Relaxed structures from a DFT study of interstitial O near the interface of amorphous SiO2 on amorphous InGaZnO4

They can include metastable forms and reference structures, such as a clean host or a free molecule. Learned potentials proposed many of the starting structures, and made any amorphous part.

A periodic cell (Ga40In40O301Si70Zn40, charge +1, net moment 1 μB), relaxed in HSE06:
491
Lattice="11 11 0 -11 11 0 0 0 26.3236" pbc="T T T"
O -6.276 10.31 0.007
O -4.138 15.556 0.012
O 7.63 9.946 0.142
O -3.44 9.957 0.13
Si -1.763 10.064 0.069
Si 9.318 10.07 0.088
O -1.296 11.516 0.426
O 9.745 11.54 0.432
O -4.308 12.894 0.408
O 6.733 12.91 0.387
O 1.479 7.529 0.469
O 4.645 14.733 0.547
O 1.537 18.476 0.51
Zn -2.149 2.155 0.577
Zn 0.409 5.781 0.564
Zn -2.173 13.143 0.573
O -6.369 14.764 0.565
Zn 0.409 16.793 0.618
O 2.156 2.491 0.725
Ga -4.765 11.156 0.704
Ga 6.313 11.165 0.673
O 2.173 13.496 0.7
O -8.899 10.435 0.803
O 2.162 10.487 0.756
In -5.66 5.782 0.879
In 5.37 5.815 0.901
O -1.506 6.063 0.96
O -1.505 17.048 0.999
O -4.44 7.461 1.113
O 6.577 7.513 1.148
O -1.123 9.018 1.173
O -1.016 20.033 1.174
Ga 0.667 8.675 1.834
In -2.503 7.526 1.894
O 3.573 8.416 1.854
In -2.426 18.609 1.855
Ga 0.935 19.708 1.905
Zn 3.015 3.851 1.971
Zn 3.015 14.83 1.961
In 1.933 11.966 2.146
O -1.941 3.216 2.177
O 1.046 4.728 2.173
In -9.099 11.988 2.193
O -1.93 14.191 2.178
O 1.06 15.689 2.198
O -4.956 10.764 2.467
O 6.198 10.852 2.467
O 4.365 5.388 2.698
O 2.657 8.138 2.744
Zn -6.377 9.362 2.718
O 4.315 16.367 2.668
O -8.261 8.448 2.825
Ga -0.302 3.589 2.86
Zn 5.046 9.347 2.872
Ga -0.289 14.554 2.863
O -0.072 7.441 3.086
O 0.845 10.133 3.068
O 0.014 18.454 3.082
O 0.753 21.229 3.132
O -4.994 13.801 3.185
O 5.997 13.813 3.208
O 0.452 1.992 3.314
O -7.492 10.924 3.327
O 0.434 12.912 3.266
O 3.606 10.732 3.351
O 3.128 13.4 3.397
O -7.867 13.522 3.442
Zn -3.137 13.451 3.44
Zn 7.863 13.484 3.461
O -2.852 8.537 3.656
O 8.175 8.534 3.668
Zn 3.671 17.972 3.741
Ga -5.398 15.466 3.805
Ga 5.572 15.496 3.787
O -3.971 5.609 3.907
Zn 0.809 5.877 3.885
Zn -3.618 10.28 3.863
Zn 7.536 10.324 3.902
Zn 0.824 16.867 3.908
Zn 3.863 6.824 4.003
In 5.051 12.148 4
In -5.979 12.183 4.014
O -3.951 16.586 3.951
Ga -8.744 9.825 4.149
O -5.859 8.195 4.271
Ga 2.215 10.014 4.294
O -2.464 11.818 4.252
O 8.593 11.88 4.296
O 5.194 8.128 4.372
O -0.63 4.507 4.496
O -0.606 15.463 4.502
In -0.324 0.617 4.678
In -0.402 11.636 4.672
In -1.069 8.148 4.777
In -1.001 19.146 4.753
Zn -4.176 7.383 4.889
Zn 6.92 7.357 4.947
O 2.444 17.113 4.938
O 2.405 6.108 4.953
O 6.168 10.809 5.229
Ga -8.436 13.199 5.177
Ga 2.593 13.191 5.168
O -4.862 10.875 5.268
In -2.568 4.942 5.365
O -9.236 11.545 5.4
O 1.744 11.543 5.398
O 4.772 15.533 5.448
In -2.54 15.894 5.368
O -6.234 15.608 5.458
O -3.715 14.158 5.597
O 7.322 14.176 5.606
O -8.344 9.002 5.706
O 2.643 8.963 5.677
O -0.388 9.826 5.669
O -0.456 20.828 5.715
O -2.423 6.949 5.828
O -2.339 17.915 5.826
O 4.265 12.815 5.881
O -6.731 12.9 5.906
Zn -5.962 9.3 5.984
Zn 5.111 9.302 6.042
O 0.174 7.004 6.098
O 0.224 17.999 6.092
O 1.887 14.544 6.216
O -0.843 1.854 6.343
O 1.865 3.55 6.257
Ga 3.149 4.948 6.335
O -0.893 12.857 6.315
Ga 3.172 15.963 6.294
Zn -0.119 3.658 6.351
In -3.091 12.257 6.375
In 7.998 12.296 6.407
Zn -0.098 14.641 6.378
Ga 1.871 7.512 6.525
Ga 1.92 18.516 6.523
Ga -5.353 14.528 6.745
Ga 5.68 14.529 6.75
O 6.288 7.943 7.005
O -4.768 7.951 6.973
O -1.545 4.787 7.285
In -8.986 10.474 7.261
In 2.033 10.459 7.307
O -1.536 15.769 7.288
O -2.787 10.481 7.374
O 2.993 6.382 7.451
Ga -0.978 6.615 7.523
O 8.193 10.527 7.465
O 3.027 17.368 7.453
Ga -0.971 17.62 7.487
Zn -0.93 9.808 7.559
O 4.244 10.142 7.581
O -6.751 10.154 7.576
Ga -6.499 11.975 7.65
O -4.874 12.837 7.622
O 6.142 12.835 7.596
Zn -0.938 20.818 7.596
O -4.408 4.917 7.693
Ga 4.517 11.968 7.657
O -4.409 15.902 7.694
Ga -3.46 8.852 7.889
Ga 7.563 8.868 7.941
O -7.016 14.891 7.903
O 3.998 14.868 7.891
O -1.767 8.125 8.246
O 1.576 8.604 8.171
O -8.259 12.264 8.165
O 2.748 12.263 8.15
O 1.602 19.608 8.169
O -1.754 19.12 8.255
Zn -0.614 1.65 8.381
Zn -5.302 6.635 8.405
Zn 5.741 6.627 8.435
O 0.32 10.967 8.442
Zn -0.647 12.638 8.358
O -2.519 13.216 8.45
Ga 2.395 3.01 8.487
O -10.67 10.967 8.461
O 8.5 13.238 8.456
Ga 2.403 14.012 8.476
Ga -3.029 4.04 8.616
Ga -3.032 15.021 8.612
O 0.565 14.254 8.714
O 0.567 3.256 8.762
O 0.381 6.154 8.785
O 0.383 17.15 8.764
In 2.306 6.97 9.411
Ga -4.217 12.495 9.428
Ga 6.807 12.493 9.409
In 2.298 17.969 9.404
O -6.645 7.647 9.512
O 4.363 7.646 9.507
O 6.869 9.134 9.636
O -4.14 9.157 9.587
Ga -0.208 4.683 9.677
In -6.246 9.625 9.73
O -5.986 11.72 9.69
O 5.03 11.716 9.667
Ga -0.211 15.681 9.652
In 4.771 9.619 9.766
Zn -6.169 15.09 9.843
Zn 4.833 15.089 9.832
O -2.041 4.905 9.929
O -4.377 14.312 9.941
O 6.626 14.31 9.929
O -2.044 15.893 9.924
Zn 0.906 9.644 10.017
Zn 0.925 20.652 10.008
O -7.872 14.015 10.266
O 3.12 14.01 10.256
O -4.692 6.15 10.437
O -4.691 17.146 10.443
O 3.507 5.559 10.575
O 3.51 16.552 10.563
O 2.855 10.13 10.745
O -8.143 10.127 10.758
O -3.343 11.729 10.843
O 7.661 11.732 10.838
In -2.659 9.704 10.921
In 8.357 9.715 10.948
O -0.703 10.366 10.856
O 10.312 10.368 10.87
In -7.838 12.121 11.034
In 3.153 12.122 11.03
O 1.393 7.997 11.095
O 1.391 18.993 11.089
Ga -3.058 5.841 11.227
Ga -3.051 16.836 11.226
O 0.545 4.975 11.336
Ga -6.211 6.735 11.325
Ga 4.791 6.734 11.333
O 0.542 15.969 11.315
O -1.223 13.506 11.441
O -1.223 2.509 11.45
Zn 2.378 4.284 11.537
Zn 2.377 15.289 11.528
O -2.01 7.272 11.682
O -2.011 18.271 11.685
In -3.249 13.648 11.835
In 7.749 13.644 11.835
Ga -0.401 0.905 11.885
Ga -0.409 11.9 11.874
O 1.296 1.599 12.01
O 1.29 12.588 12.004
O -6.243 8.49 12.066
O 4.76 8.5 12.059
In 0.138 6.908 12.36
O -5.271 13.497 12.359
O 5.726 13.497 12.352
In 0.137 17.908 12.352
Zn -0.427 3.842 12.63
O -3.392 4.628 12.574
Zn -0.421 14.838 12.617
O -3.39 15.629 12.577
In -8.296 8.912 12.741
In 2.704 8.913 12.748
O -3.422 9.483 12.829
O 7.586 9.49 12.852
O 4.583 5.718 13.079
O -7.378 12.137 13.094
O 3.619 12.136 13.086
O 4.577 16.711 13.073
O 2.207 6.861 13.387
O -1.064 11.037 13.43
O 9.937 11.041 13.438
O 2.203 17.857 13.382
O 2.478 4.175 13.466
Zn -2.484 7.896 13.544
Ga -5.241 9.195 13.539
Ga 5.763 9.199 13.542
Si 5.132 12.544 13.55
O 2.47 15.171 13.458
Zn -2.481 18.891 13.549
Si -5.864 12.541 13.556
O -0.748 5.499 13.661
O -0.589 8.381 13.707
O -5.059 11.132 13.674
O 5.938 11.136 13.673
O -0.746 16.494 13.651
O -0.587 19.381 13.705
O -9.624 10.126 13.76
O 1.375 10.126 13.761
Zn -3.083 11.188 13.801
Zn 7.917 11.194 13.835
Si 3.136 5.627 13.904
In -5.022 15.228 13.9
In 5.974 15.232 13.896
Si 3.13 16.623 13.899
In 1.926 2.072 14.018
O -2.757 13.091 14.011
In 1.921 13.07 14.013
O 8.243 13.099 14.021
O -0.128 13.685 14.147
O -0.125 2.687 14.156
Si -0.156 9.87 14.161
Si -0.153 20.869 14.161
O -4.334 7.77 14.417
O 6.658 7.762 14.412
O -6.91 9.22 14.521
O 4.089 9.218 14.518
O -5.855 13.548 14.789
O 5.137 13.552 14.781
Si -1.515 2.55 14.987
Si -1.517 13.545 14.979
Si -1.228 5.456 15.203
Si -1.232 16.449 15.191
O -2.334 6.645 15.416
O -2.337 17.641 15.404
O -1.889 4.027 15.548
O -4.63 5.311 15.524
O 3.434 5.646 15.49
O -1.899 15.022 15.533
O -4.632 16.307 15.529
O 3.428 16.641 15.485
Si -3.981 6.735 15.631
Si -3.984 17.733 15.627
O -0.634 10.018 15.718
O -0.628 21.015 15.721
O -8.886 13.005 15.986
O 2.108 12.997 15.981
O 0.046 5.703 16.143
Si -6.934 9.694 16.087
Si 4.065 9.689 16.086
O 0.04 16.685 16.136
O -1.259 1.542 16.218
O -1.261 12.544 16.214
O -5.615 10.605 16.284
O 5.387 10.595 16.279
O 7.899 10.787 16.447
O -8.246 10.512 16.518
O 2.753 10.507 16.518
O -3.102 10.789 16.461
Si -1.492 11.009 16.658
Si 9.51 11.006 16.656
Si 3.599 5.123 17.02
Si 3.594 16.121 17.015
O -4.33 7.397 17.056
O 6.673 7.399 17.052
O -6.756 8.459 17.095
O 4.242 8.453 17.093
O -6.613 14.739 17.076
O 4.387 14.739 17.07
Si -4.487 11.196 17.25
Si 6.514 11.191 17.242
Si -8.528 11.993 17.154
Si 2.471 11.989 17.151
O -4.693 12.789 17.416
O 6.309 12.786 17.399
O 2.1 4.972 17.633
Si 0.584 5.526 17.642
O 2.095 15.965 17.627
Si 0.578 16.517 17.635
Si -5.724 7.498 17.875
Si 5.279 7.497 17.874
Si 4.958 13.526 17.939
O 4.47 6.113 17.965
O -7.216 12.417 18.023
O 3.788 12.414 18.012
Si -6.046 13.529 17.952
O 4.463 17.114 17.96
O -1.081 10.764 18.188
O 9.91 10.764 18.189
O -9.736 11.911 18.223
O 1.27 11.912 18.228
O 0.562 7.008 18.298
O 0.554 18.004 18.278
O -0.405 4.555 18.485
O -0.409 15.551 18.488
O -4.524 10.529 18.722
O 6.478 10.529 18.716
Si -0.087 0.71 19.049
Si -0.083 11.708 19.053
O -0.922 2.076 19.274
O -5.256 8.078 19.323
O 5.746 8.08 19.319
O -0.921 13.073 19.279
O -5.66 14.097 19.425
O 5.35 14.088 19.413
O 2.596 8.124 19.609
O 2.59 19.117 19.59
Si -0.666 3.585 19.748
Si 1.158 7.389 19.733
Si 1.15 18.387 19.712
Si -0.666 14.582 19.753
Si -5.132 9.606 19.89
Si 5.877 9.604 19.889
O -6.658 9.963 20.313
O 4.355 9.966 20.326
O 3.11 14.991 20.427
O 3.107 3.986 20.466
O 0.171 8.398 20.517
O -10.745 11.036 20.466
O 0.257 11.034 20.471
O 0.163 19.398 20.494
O 1.362 6.034 20.574
O 1.351 17.031 20.553
O 0.637 3.528 20.685
O -1.899 4.12 20.677
O 0.643 14.523 20.684
Si -6.309 14.847 20.679
Si 4.69 14.839 20.66
O -1.894 15.114 20.691
Si -7.676 8.835 20.846
O 5.233 5.364 20.873
Si 3.332 8.844 20.864
O 5.24 16.353 20.859
Si 1.762 4.573 21.101
Si 1.77 15.575 21.077
O -4.278 9.789 21.24
O 6.746 9.776 21.23
Si 0.608 9.731 21.338
Si 0.605 20.726 21.322
O -6.961 7.665 21.727
O 4.045 7.678 21.748
O -8.822 9.595 21.692
O 2.183 9.608 21.706
O -6.029 14.008 22.029
O 4.952 13.998 22.013
Si -6.004 6.408 22.053
Si 4.985 6.408 22.078
Si -2.193 3.965 22.257
Si -2.181 14.97 22.275
O 6.454 6.936 22.449
O -4.535 6.955 22.4
O -3.455 14.028 22.539
O 7.528 14.03 22.509
O 1.878 4.708 22.699
O -0.175 9.809 22.729
O 1.914 15.717 22.672
O -0.171 20.796 22.715
O -2.109 8.025 22.829
Si -4.256 10.364 22.767
Si 6.766 10.359 22.755
O -4.92 11.833 22.885
O 6.084 11.822 22.851
O -2.118 19.031 22.855
O -0.864 3.421 22.994
O -2.483 5.403 23.011
Si -4.887 13.431 22.999
Si 6.104 13.418 22.973
O -0.846 14.437 23.008
O -2.473 16.408 23.023
O -2.676 10.587 23.097
O 8.342 10.598 23.092
Si -3.165 6.878 23.201
Si -3.163 17.875 23.23
O 4.317 5.574 23.324
O 4.354 16.582 23.32
Si -1.576 9.457 23.399
Si 9.436 9.463 23.406
O -4.935 9.359 23.809
O 6.102 9.353 23.803
Si 2.874 5.073 23.898
Si 2.904 16.075 23.874
O -5.223 13.896 24.52
O 5.776 13.873 24.497
Si -0.46 3.447 24.562
Si -0.441 14.451 24.577
O 2.289 6.357 24.716
O 2.323 17.359 24.689
O 0.706 2.368 24.835
O 2.931 3.715 24.802
O -3.45 6.926 24.807
O 0.73 13.37 24.823
O 2.956 14.723 24.779
O -3.432 17.915 24.841
O -1.332 9.392 24.989
O -1.283 20.416 24.988
O -8.206 9.088 25.061
O 2.854 9.098 25.059
O -8.053 11.927 25.105
O 3.001 11.949 25.062
O -0.143 4.939 25.157
O -0.128 15.935 25.193
O -1.891 3.182 25.313
O -1.877 14.174 25.322
Si 2.219 2.375 25.427
Si 2.249 13.38 25.402
In -2.326 5.274 25.601
In -4.871 8.441 25.593
In 6.147 8.451 25.595
In -2.312 16.262 25.635
Si 2.728 7.591 25.68
Si 2.713 18.576 25.68
Si 3.194 10.507 25.84
Si -7.878 10.48 25.87
O 4.305 7.2 26.036
O -6.732 7.268 26.145
Si -5.065 14.22 26.093
Si 5.95 14.21 26.062
O -4.151 4.567 26.286
O 4.803 10.349 26.277

A periodic cell (Ga40In40O301Si70Zn40), relaxed in HSE06:
491
Lattice="11 11 0 -11 11 0 0 0 26.3236" pbc="T T T"
O -6.271 10.323 0.011
O -4.156 15.569 0.022
O -3.431 9.982 0.134
Si -1.753 10.083 0.06
Si 9.302 10.076 0.093
O 7.613 9.956 0.159
O -1.288 11.544 0.383
O 9.735 11.548 0.424
O -4.309 12.906 0.405
O 6.72 12.909 0.4
Zn 0.428 5.799 0.549
O 1.479 7.526 0.475
O -6.39 14.756 0.538
O 1.545 18.491 0.519
Zn -2.15 2.166 0.585
Zn -2.18 13.156 0.573
O 4.643 14.755 0.553
Zn 0.411 16.815 0.613
O 2.139 2.498 0.722
Ga -4.765 11.17 0.709
Ga 6.289 11.167 0.698
O 2.158 13.507 0.719
O -8.893 10.444 0.81
O 2.129 10.463 0.812
In -5.617 5.797 0.911
In 5.335 5.822 0.914
O -1.482 6.047 0.95
O -1.5 17.058 1.018
O -4.36 7.448 1.115
O 6.586 7.493 1.137
O -1.094 9.05 1.156
O -1.024 20.04 1.171
In -2.401 7.533 1.931
Ga 0.716 8.742 1.856
In -2.434 18.618 1.867
Ga 0.93 19.723 1.911
Zn 3.011 3.856 1.977
Zn 3.013 14.854 1.97
O -1.934 3.23 2.179
O 1.054 4.753 2.177
O 3.546 8.074 2.157
In -9.101 12.001 2.198
In 1.911 11.995 2.186
O -1.928 14.205 2.174
O 1.06 15.73 2.194
O -4.96 10.768 2.469
O 6.135 10.828 2.483
O 4.377 5.313 2.696
Zn -6.385 9.371 2.731
O 4.325 16.386 2.679
O -8.273 8.457 2.838
Zn 4.865 9.36 2.773
Ga -0.296 3.621 2.867
O 2.335 8.33 2.914
Ga -0.296 14.602 2.865
O -0.198 7.467 3.063
O 0.698 10.27 3.117
O 0.004 18.482 3.092
O 0.748 21.25 3.128
O -4.977 13.787 3.191
O 5.998 13.821 3.208
O 0.451 2.015 3.318
O 3.552 10.808 3.333
O -7.494 10.926 3.342
O 0.464 13.008 3.324
O -7.868 13.513 3.438
O 3.144 13.454 3.409
Zn -3.118 13.458 3.45
Zn 7.863 13.487 3.451
O -2.874 8.539 3.678
O 8.172 8.547 3.671
Zn 3.665 17.98 3.75
Zn 0.826 5.964 3.847
Zn 3.861 6.889 3.835
Ga -5.386 15.453 3.814
Ga 5.569 15.498 3.8
O -3.972 5.611 3.92
Zn -3.61 10.291 3.856
Zn 7.477 10.317 3.887
Zn 0.818 16.899 3.907
In -5.974 12.182 4.021
In 5.031 12.165 4.007
O -3.959 16.6 3.957
Ga -8.758 9.838 4.158
Ga 2.194 9.91 4.187
O -2.452 11.82 4.248
O -5.869 8.202 4.279
O 8.581 11.867 4.259
O 5.195 8.201 4.397
O -0.624 4.539 4.496
O -0.626 15.514 4.5
In -0.377 11.621 4.647
In -0.344 0.63 4.666
In -1.087 8.172 4.808
In -1.021 19.162 4.765
O 2.445 6.151 4.908
Zn -4.177 7.386 4.885
Zn 6.888 7.381 4.938
O 2.433 17.127 4.947
Ga -8.441 13.2 5.171
Ga 2.561 13.192 5.157
O -4.847 10.879 5.274
O 6.198 10.893 5.274
In -2.564 4.941 5.366
O 1.739 11.545 5.378
O -9.256 11.555 5.402
In -2.559 15.923 5.385
O -6.226 15.576 5.46
O 4.768 15.56 5.459
O -3.705 14.167 5.602
O 7.308 14.182 5.61
O -8.363 9.014 5.715
O 2.606 9.018 5.701
O -0.443 9.842 5.724
O -0.468 20.846 5.718
O -2.363 17.942 5.843
O -2.422 6.945 5.856
O 4.246 12.844 5.887
O -6.746 12.876 5.905
Zn -5.954 9.31 5.985
Zn 5.11 9.326 6.032
O 0.188 7.013 6.094
O 0.21 18.021 6.105
O 1.875 3.564 6.246
O 1.875 14.552 6.226
O -0.876 1.872 6.319
Zn -0.116 3.668 6.325
Ga 3.15 4.979 6.276
O -0.893 12.862 6.303
Zn -0.112 14.65 6.339
Ga 3.159 15.968 6.296
In -3.076 12.256 6.364
In 7.943 12.269 6.371
Ga 1.89 7.528 6.504
Ga 1.91 18.525 6.528
Ga -5.35 14.533 6.76
Ga 5.668 14.536 6.751
O -4.771 7.955 6.973
O 6.279 7.952 7.024
O -1.543 4.787 7.29
In -8.994 10.488 7.261
In 2.005 10.477 7.258
O -1.533 15.782 7.294
O 2.981 6.375 7.438
O -2.82 10.513 7.445
Ga -0.981 6.626 7.511
O 8.183 10.537 7.488
O 3.011 17.373 7.457
Ga -0.977 17.633 7.499
Zn -0.954 9.832 7.603
O -6.753 10.155 7.575
O 4.252 10.152 7.576
Ga -6.498 11.976 7.647
Ga 4.502 11.977 7.642
O -4.872 12.84 7.613
O 6.125 12.847 7.604
Zn -0.949 20.836 7.598
O -4.416 4.919 7.703
O -4.399 15.91 7.696
Ga -3.468 8.854 7.896
Ga 7.558 8.869 7.945
O -7.003 14.894 7.906
O 3.989 14.88 7.896
O 1.589 8.619 8.184
O -8.256 12.268 8.176
O 2.74 12.259 8.163
O 1.601 19.623 8.186
Zn -0.629 1.665 8.345
O -1.776 8.131 8.258
Zn -0.637 12.656 8.338
O -1.753 19.135 8.274
Zn -5.3 6.634 8.406
Zn 5.74 6.631 8.432
O 0.322 10.986 8.448
O -2.513 13.225 8.448
O 8.486 13.235 8.449
Ga 2.401 3.025 8.467
O -10.677 10.985 8.456
Ga 2.398 14.013 8.47
Ga -3.028 4.037 8.606
Ga -3.025 15.025 8.61
O 0.57 3.263 8.747
O 0.566 14.259 8.729
O 0.368 6.169 8.788
O 0.375 17.165 8.78
In 2.302 6.971 9.396
Ga -4.198 12.486 9.409
Ga 6.807 12.492 9.402
In 2.297 17.97 9.408
O -6.645 7.644 9.513
O 4.361 7.643 9.508
O -4.15 9.129 9.6
O 6.859 9.13 9.641
Ga -0.211 4.685 9.662
In -6.249 9.624 9.719
In 4.759 9.623 9.729
O -5.975 11.717 9.684
O 5.028 11.718 9.675
Ga -0.21 15.685 9.653
Zn -6.169 15.086 9.832
Zn 4.831 15.088 9.826
O -2.044 4.893 9.932
O -4.373 14.305 9.937
O 6.624 14.309 9.934
O -2.043 15.889 9.932
Zn 0.924 9.639 9.991
Zn 0.924 20.646 9.994
O -7.876 14.018 10.26
O 3.121 14.012 10.256
O -4.695 6.144 10.442
O -4.692 17.14 10.445
O 3.502 5.56 10.571
O 3.505 16.554 10.569
O -8.141 10.125 10.754
O 2.863 10.123 10.752
O -3.334 11.72 10.836
O 7.662 11.733 10.838
In -2.652 9.689 10.905
In 8.354 9.715 10.933
O -0.694 10.343 10.852
O 10.313 10.355 10.866
In -7.839 12.122 11.014
In 3.163 12.118 11.016
O 1.398 7.992 11.096
O 1.393 18.993 11.098
Ga -3.058 5.836 11.223
Ga -3.054 16.832 11.227
O 0.541 4.97 11.328
Ga -6.213 6.733 11.325
Ga 4.786 6.735 11.325
O 0.542 15.966 11.32
O -1.222 2.503 11.45
O -1.221 13.496 11.442
Zn 2.376 4.286 11.529
Zn 2.377 15.283 11.527
O -2.009 7.268 11.678
O -2.007 18.261 11.69
In -3.248 13.648 11.817
In 7.75 13.653 11.819
Ga -0.4 0.898 11.869
Ga -0.405 11.886 11.855
O 1.296 1.588 12.003
O 1.293 12.576 11.997
O -6.248 8.483 12.072
O 4.757 8.486 12.07
In 0.139 6.904 12.35
O -5.264 13.493 12.36
O 5.733 13.499 12.361
In 0.137 17.901 12.353
Zn -0.423 3.836 12.624
O -3.389 4.629 12.577
Zn -0.421 14.829 12.616
O -3.388 15.623 12.578
In -8.298 8.91 12.736
In 2.703 8.909 12.735
O -3.424 9.477 12.814
O 7.584 9.485 12.839
O 4.581 5.707 13.077
O -7.375 12.133 13.08
O 3.623 12.136 13.079
O 4.578 16.706 13.078
O 2.205 6.855 13.388
O -1.059 11.032 13.42
O 9.94 11.038 13.429
O 2.203 17.852 13.387
O 2.473 4.169 13.462
Zn -2.483 7.895 13.536
Ga -5.24 9.192 13.535
Ga 5.762 9.194 13.538
O 2.47 15.165 13.459
Zn -2.481 18.893 13.544
Si -5.864 12.536 13.551
Si 5.134 12.541 13.552
O -0.748 5.494 13.656
O -0.589 8.375 13.703
O -5.058 11.127 13.674
O 5.94 11.132 13.675
O -0.742 16.486 13.655
O -0.587 19.377 13.706
O -9.622 10.121 13.765
O 1.378 10.118 13.767
Zn -3.079 11.191 13.755
Zn 7.919 11.198 13.793
Si 3.134 5.621 13.9
In -5.024 15.222 13.893
In 5.976 15.226 13.895
Si 3.13 16.617 13.899
In 1.928 2.065 14.007
O -2.756 13.086 14.007
In 1.921 13.058 14.003
O 8.245 13.095 14.015
O -0.123 2.683 14.155
Si -0.156 9.864 14.155
O -0.126 13.679 14.15
Si -0.154 20.866 14.157
O -4.325 7.774 14.42
O 6.669 7.767 14.419
O -6.908 9.218 14.523
O 4.093 9.218 14.522
O -5.86 13.543 14.785
O 5.139 13.546 14.787
Si -1.514 2.543 14.982
Si -1.518 13.536 14.975
Si -1.227 5.449 15.197
Si -1.23 16.439 15.193
O -2.33 6.638 15.419
O -2.332 17.631 15.412
O -1.889 4.02 15.543
O -4.631 5.312 15.522
O 3.431 5.641 15.488
O -1.899 15.013 15.535
O -4.633 16.306 15.523
O 3.428 16.636 15.486
Si -3.976 6.733 15.63
Si -3.978 17.728 15.628
O -0.641 10.011 15.712
O -0.635 21.012 15.715
O -8.883 12.996 15.977
O 2.116 12.989 15.973
O 0.05 5.689 16.137
Si -6.931 9.691 16.087
Si 4.069 9.687 16.087
O 0.042 16.674 16.14
O -1.262 1.538 16.216
O -1.265 12.534 16.212
O -5.615 10.604 16.289
O 5.386 10.6 16.288
O -8.244 10.506 16.521
O 2.755 10.5 16.524
O -3.102 10.777 16.485
O 7.899 10.78 16.47
Si -1.494 11 16.658
Si 9.509 11.002 16.657
Si 3.6 5.121 17.016
Si 3.598 16.119 17.016
O -4.325 7.393 17.058
O 6.678 7.389 17.056
O -6.754 8.455 17.095
O 4.25 8.451 17.094
Si -8.524 11.99 17.148
Si 2.476 11.986 17.146
O -6.611 14.737 17.072
O 4.39 14.737 17.075
Si -4.489 11.193 17.258
Si 6.514 11.19 17.253
O -4.691 12.789 17.418
O 6.312 12.786 17.413
O 2.102 4.971 17.634
Si 0.584 5.519 17.636
O 2.1 15.966 17.633
Si 0.58 16.509 17.638
Si -5.721 7.495 17.875
Si 5.284 7.493 17.875
Si -6.044 13.528 17.95
Si 4.957 13.523 17.945
O 4.471 6.11 17.963
O -7.214 12.416 18.018
O 3.789 12.411 18.012
O 4.467 17.112 17.96
O -1.068 10.755 18.185
O 9.925 10.755 18.186
O -9.728 11.913 18.222
O 1.274 11.917 18.224
O 0.552 7.003 18.287
O 0.545 17.995 18.284
O -0.402 4.546 18.48
O -0.399 15.538 18.492
O -4.539 10.535 18.734
O 6.471 10.53 18.728
Si -0.078 0.703 19.047
Si -0.075 11.703 19.049
O -0.915 2.067 19.271
O -5.258 8.077 19.323
O 5.748 8.075 19.321
O -0.916 13.065 19.28
O -5.663 14.098 19.423
O 5.339 14.084 19.423
O 2.585 8.118 19.599
O 2.579 19.104 19.598
Si -0.662 3.577 19.744
Si 1.146 7.387 19.723
Si 1.136 18.38 19.72
Si -0.662 14.573 19.759
Si -5.145 9.602 19.896
Si 5.869 9.6 19.895
O -6.674 9.953 20.314
O 4.343 9.956 20.321
O 3.102 14.997 20.441
O 3.111 4.002 20.47
O 0.161 8.399 20.506
O -10.735 11.031 20.464
O 0.268 11.032 20.467
O 0.151 19.396 20.497
O 1.345 6.032 20.565
O 1.33 17.026 20.567
O 0.642 3.524 20.682
O -1.901 4.104 20.667
O 0.64 14.517 20.7
Si -6.307 14.847 20.68
Si 4.682 14.838 20.669
O -1.896 15.104 20.684
O 5.251 5.357 20.878
Si -7.685 8.822 20.853
Si 3.323 8.831 20.858
O 5.238 16.349 20.863
Si 1.758 4.579 21.102
Si 1.761 15.576 21.097
O -4.297 9.783 21.248
O 6.728 9.774 21.241
Si 0.605 9.726 21.334
Si 0.598 20.721 21.328
O -6.967 7.655 21.733
O 4.034 7.661 21.736
O -8.831 9.58 21.702
O 2.177 9.592 21.705
O -6.031 13.997 22.024
O 4.94 13.998 22.023
Si -6.004 6.402 22.061
Si 4.984 6.402 22.08
Si -2.197 3.96 22.249
Si -2.189 14.971 22.269
O -4.538 6.954 22.398
O 6.441 6.953 22.458
O -3.456 14.019 22.527
O 7.517 14.035 22.505
O 1.869 4.725 22.697
O -0.178 9.807 22.723
O 1.912 15.73 22.689
O -0.181 20.802 22.717
O -2.114 8.031 22.814
Si -4.258 10.361 22.775
Si 6.756 10.363 22.765
O -2.126 19.038 22.846
O -4.928 11.828 22.894
O 6.074 11.827 22.856
O -0.873 3.408 22.986
O -2.475 5.407 22.979
Si -4.887 13.427 22.998
Si 6.097 13.422 22.982
O -0.854 14.45 23.011
O -2.488 16.414 22.99
O -2.674 10.595 23.075
O 8.334 10.606 23.084
Si -3.161 6.875 23.19
Si -3.168 17.878 23.226
O 4.313 5.564 23.319
O 4.359 16.572 23.327
Si -1.582 9.46 23.389
Si 9.423 9.469 23.406
O -4.913 9.352 23.827
O 6.098 9.366 23.823
Si 2.869 5.072 23.9
Si 2.912 16.067 23.893
O -5.214 13.906 24.514
O 5.775 13.877 24.506
Si -0.464 3.44 24.556
Si -0.455 14.475 24.582
O 2.301 6.352 24.73
O 2.354 17.349 24.726
O 0.7 2.357 24.825
O 2.922 3.704 24.785
O -3.438 6.913 24.795
O 0.712 13.39 24.837
O 2.955 14.705 24.783
O -3.426 17.917 24.836
O -1.348 9.395 24.977
O -1.309 20.421 24.988
O -0.138 4.931 25.142
O -8.191 9.087 25.072
O 2.832 9.099 25.086
O -8.056 11.926 25.106
O 2.958 11.934 25.104
O -0.14 15.961 25.19
O -1.895 3.179 25.308
O -1.891 14.202 25.325
Si 2.211 2.372 25.426
Si 2.229 13.379 25.424
In -2.319 5.273 25.608
In -4.824 8.441 25.619
In 6.138 8.45 25.61
Si 2.727 7.587 25.706
In -2.329 16.278 25.666
Si 2.738 18.581 25.706
Si -7.871 10.485 25.878
Si 3.159 10.495 25.889
O 4.314 7.22 26.034
Si -5.073 14.229 26.089
Si 5.945 14.215 26.075
O -6.707 7.285 26.183
O -4.141 4.562 26.295
O 4.772 10.351 26.312
